Relaxed crystal structures

Ca2Te3O8 (C2/c), relaxed in r2SCAN:
{"group": "C2/c", "cell": {"a": 13.518, "b": 5.774, "c": 12.435, "beta": 96.19}, "sites": [["Ca", "8f", 0.2272, 0.1898, 0.3534], ["Te", "4e", 0, 0.8813, 0.25], ["Te", "8f", 0.1417, 0.1729, 0.0648], ["O", "8f", 0.0666, 0.0786, 0.3509], ["O", "8f", 0.1199, 0.0971, 0.6521], ["O", "8f", 0.1973, 0.3447, 0.1824], ["O", "8f", 0.2441, 0.4835, 0.974]]}
